Relaxed crystal structures

Mg3AsN (R-3c), relaxed in r2SCAN:
{"group": "R-3c", "cell": {"a": 5.955, "c": 14.539}, "sites": [["Mg", "18e", 0.4728, 0, 0.25], ["As", "6a", 0, 0, 0.25], ["N", "6b", 0, 0, 0]]}

Mg3AsN (P63/mmc), relaxed in r2SCAN:
{"group": "P6_3/mmc", "cell": {"a": 5.967, "c": 14.778}, "sites": [["Mg", "6h", 0.5112, 0.0224, 0.25], ["Mg", "12k", 0.8347, 0.6694, 0.0826], ["As", "2b", 0, 0, 0.25], ["As", "4f", "1/3", "2/3", 0.094], ["N", "2a", 0, 0, 0], ["N", "4f", "1/3", "2/3", 0.8456]]}
